Relaxed surfaces of MoCo3Ni8 (R-3m)

Miller indices refer to the conventional cell with roughly a = 5.0 Å, c = 18.4 Å. A slab's termination, or an adsorbate's site, needn't be the most stable one. Unless it was free, the lattice is the bulk crystal's, which may come from another functional.

A (0001) slab (6 Co, 2 Mo and 16 Ni atoms, net moment 15.1 μB), relaxed in RPBE:
24
Lattice="5.0718 0 0 -2.5359 4.3923 0 0 0 24.9218" pbc="T T F"
Ni 2.536 0.002 7.299
Ni 1.27 2.195 7.299
Ni 3.802 2.195 7.299
Ni 0 0 7.357
Mo 0 2.928 9.304
Co 1.272 0.734 9.379
Co 3.8 0.734 9.379
Co 2.536 2.924 9.379
Ni 0 1.457 11.417
Ni 2.536 1.464 11.425
Ni -1.274 3.664 11.417
Ni 1.274 3.664 11.417
Ni 1.262 0.729 13.505
Ni 3.81 0.729 13.505
Ni 0 2.928 13.497
Ni 2.536 2.935 13.505
Co 0 1.469 15.543
Co -1.264 3.658 15.543
Co 1.264 3.658 15.543
Mo 2.536 1.464 15.618
Ni 0 0 17.565
Ni -1.266 2.197 17.622
Ni 1.266 2.197 17.622
Ni 0 4.39 17.622

A (0001) slab with O added as an adsorbate (18 Co, 6 Mo, 48 Ni and 1 O atoms, net moment 46.1 μB), relaxed in RPBE with the first 36 atoms held:
73
Lattice="0 8.7847 0 -7.6077 4.3923 0 0 0 24.9218" pbc="T T F"
Ni -3.802 2.195 6.049
Ni -1.27 2.195 6.049
Ni -5.072 4.394 6.049
Ni 0 4.394 6.049
Ni -6.338 6.587 6.049
Ni -3.806 6.587 6.049
Ni -1.266 6.587 6.049
Ni -2.536 8.787 6.049
Ni -6.342 10.98 6.049
Ni 0 0 6.107
Ni -2.536 4.392 6.107
Ni -5.072 8.785 6.107
Co -1.272 0.734 8.129
Mo -5.072 2.928 8.054
Co -2.536 2.924 8.129
Mo 0 2.928 8.054
Co -6.336 5.127 8.129
Co -3.808 5.127 8.129
Co -1.264 5.127 8.129
Co -5.072 7.316 8.129
Mo -2.536 7.321 8.054
Co 0 7.316 8.129
Co -6.344 9.519 8.129
Co -3.8 9.519 8.129
Ni -2.536 1.464 10.175
Ni 0 1.457 10.167
Ni -6.346 3.664 10.167
Ni -3.798 3.664 10.167
Ni -1.274 3.664 10.167
Ni -2.536 5.85 10.167
Ni -5.072 5.856 10.175
Ni 0 5.856 10.175
Ni -6.334 8.056 10.167
Ni -3.81 8.056 10.167
Ni -1.262 8.056 10.167
Ni -5.072 10.242 10.167
Ni -5.074 2.929 12.243
Ni -3.798 5.123 12.248
Ni -6.336 9.513 12.248
Ni -1.262 0.729 12.257
Ni -2.537 2.938 12.254
Ni 0 2.925 12.251
Ni -6.346 5.12 12.253
Ni -1.275 5.117 12.253
Ni -5.069 7.33 12.253
Ni -2.533 7.322 12.251
Ni 0.001 7.328 12.253
Ni -3.813 9.513 12.254
Mo -2.538 1.465 14.341
Co -1.263 3.629 14.314
Co -6.346 3.664 14.299
Co -3.81 3.663 14.288
Co -7.605 5.854 14.292
Co -2.532 5.86 14.292
Co -6.34 8.047 14.292
Co -3.774 8.064 14.314
Co -1.264 8.051 14.292
Co -5.077 10.253 14.288
Mo -5.071 5.862 14.351
Mo -0.005 5.853 14.351
Ni -3.85 2.223 16.336
Ni -2.542 4.388 16.302
Ni -5.071 8.792 16.302
Ni -1.273 2.195 16.442
Ni -7.571 4.371 16.409
Ni -5.065 4.394 16.358
Ni -1.272 6.541 16.361
Ni -6.301 6.616 16.361
Ni -3.794 6.589 16.357
Ni -7.603 8.776 16.357
Ni -2.537 8.79 16.442
Ni -6.338 10.974 16.358
O -1.231 0.711 17.571

A (0001) slab with O added as an adsorbate (18 Co, 6 Mo, 48 Ni and 1 O atoms, net moment 46.2 μB), relaxed in RPBE with the first 36 atoms held:
73
Lattice="0 8.7847 0 -7.6077 4.3923 0 0 0 24.9218" pbc="T T F"
Ni -3.802 2.195 6.049
Ni -1.27 2.195 6.049
Ni -5.072 4.394 6.049
Ni 0 4.394 6.049
Ni -6.338 6.587 6.049
Ni -3.806 6.587 6.049
Ni -1.266 6.587 6.049
Ni -2.536 8.787 6.049
Ni -6.342 10.98 6.049
Ni 0 0 6.107
Ni -2.536 4.392 6.107
Ni -5.072 8.785 6.107
Co -1.272 0.734 8.129
Mo -5.072 2.928 8.054
Co -2.536 2.924 8.129
Mo 0 2.928 8.054
Co -6.336 5.127 8.129
Co -3.808 5.127 8.129
Co -1.264 5.127 8.129
Co -5.072 7.316 8.129
Mo -2.536 7.321 8.054
Co 0 7.316 8.129
Co -6.344 9.519 8.129
Co -3.8 9.519 8.129
Ni -2.536 1.464 10.175
Ni 0 1.457 10.167
Ni -6.346 3.664 10.167
Ni -3.798 3.664 10.167
Ni -1.274 3.664 10.167
Ni -2.536 5.85 10.167
Ni -5.072 5.856 10.175
Ni 0 5.856 10.175
Ni -6.334 8.056 10.167
Ni -3.81 8.056 10.167
Ni -1.262 8.056 10.167
Ni -5.072 10.242 10.167
Ni -1.26 0.727 12.245
Ni -5.067 2.925 12.248
Ni 0 2.928 12.247
Ni -6.345 5.124 12.248
Ni -2.535 7.321 12.247
Ni -0.003 7.326 12.248
Ni -2.535 2.939 12.255
Ni -3.796 5.122 12.257
Ni -1.271 5.121 12.257
Ni -5.071 7.325 12.257
Ni -6.334 9.512 12.257
Ni -3.813 9.511 12.255
Co -6.336 3.658 14.243
Mo -2.537 1.465 14.34
Co 0 1.454 14.298
Co -3.824 3.668 14.313
Co -1.261 3.659 14.296
Co -2.531 5.863 14.292
Co -6.343 8.045 14.292
Co -3.8 8.047 14.296
Co -1.259 8.058 14.298
Co -5.088 10.262 14.313
Mo -5.081 5.839 14.37
Mo -7.597 10.266 14.37
Ni -2.521 4.389 16.305
Ni -5.061 8.774 16.305
Ni -0.036 0.021 16.39
Ni -3.761 2.171 16.358
Ni -1.262 2.208 16.356
Ni 0.001 4.387 16.359
Ni -6.336 6.629 16.357
Ni -3.799 6.59 16.359
Ni -1.301 6.565 16.357
Ni -2.543 8.774 16.356
Ni -5.027 4.373 16.462
Ni -6.301 10.952 16.462
O -6.384 3.686 17.533

A (0001) slab with O added as an adsorbate (18 Co, 6 Mo, 48 Ni and 1 O atoms, net moment 46.8 μB), relaxed in RPBE with the first 36 atoms held:
73
Lattice="0 8.7847 0 -7.6077 4.3923 0 0 0 24.9218" pbc="T T F"
Ni -3.802 2.195 6.049
Ni -1.27 2.195 6.049
Ni -5.072 4.394 6.049
Ni 0 4.394 6.049
Ni -6.338 6.587 6.049
Ni -3.806 6.587 6.049
Ni -1.266 6.587 6.049
Ni -2.536 8.787 6.049
Ni -6.342 10.98 6.049
Ni 0 0 6.107
Ni -2.536 4.392 6.107
Ni -5.072 8.785 6.107
Co -1.272 0.734 8.129
Mo -5.072 2.928 8.054
Co -2.536 2.924 8.129
Mo 0 2.928 8.054
Co -6.336 5.127 8.129
Co -3.808 5.127 8.129
Co -1.264 5.127 8.129
Co -5.072 7.316 8.129
Mo -2.536 7.321 8.054
Co 0 7.316 8.129
Co -6.344 9.519 8.129
Co -3.8 9.519 8.129
Ni -2.536 1.464 10.175
Ni 0 1.457 10.167
Ni -6.346 3.664 10.167
Ni -3.798 3.664 10.167
Ni -1.274 3.664 10.167
Ni -2.536 5.85 10.167
Ni -5.072 5.856 10.175
Ni 0 5.856 10.175
Ni -6.334 8.056 10.167
Ni -3.81 8.056 10.167
Ni -1.262 8.056 10.167
Ni -5.072 10.242 10.167
Ni -5.07 2.927 12.249
Ni -0.002 2.927 12.249
Ni -2.536 7.323 12.249
Ni -1.255 0.724 12.251
Ni -2.536 2.944 12.251
Ni -6.344 5.12 12.256
Ni -3.797 5.123 12.256
Ni -1.274 5.123 12.256
Ni -5.074 7.327 12.256
Ni -6.335 9.512 12.256
Ni -3.817 9.509 12.251
Ni -7.606 11.719 12.256
Mo -2.536 1.464 14.286
Co -0.014 1.472 14.317
Co -3.803 3.644 14.317
Co -1.269 3.644 14.317
Co -6.337 3.659 14.295
Co -2.536 5.86 14.295
Co -6.343 8.051 14.295
Co -3.79 8.061 14.317
Co -1.282 8.061 14.317
Co -5.058 10.256 14.317
Mo -5.072 5.856 14.352
Mo 0 5.856 14.352
Ni -7.566 4.368 16.309
Ni -2.536 4.441 16.309
Ni -5.114 8.76 16.309
Ni -3.809 2.199 16.441
Ni -1.263 2.199 16.441
Ni -5.067 4.391 16.365
Ni -0.005 4.391 16.365
Ni -6.344 6.585 16.365
Ni -3.805 6.594 16.365
Ni -1.267 6.594 16.365
Ni -2.536 8.779 16.441
Ni -6.336 10.978 16.365
O -2.536 1.464 17.605
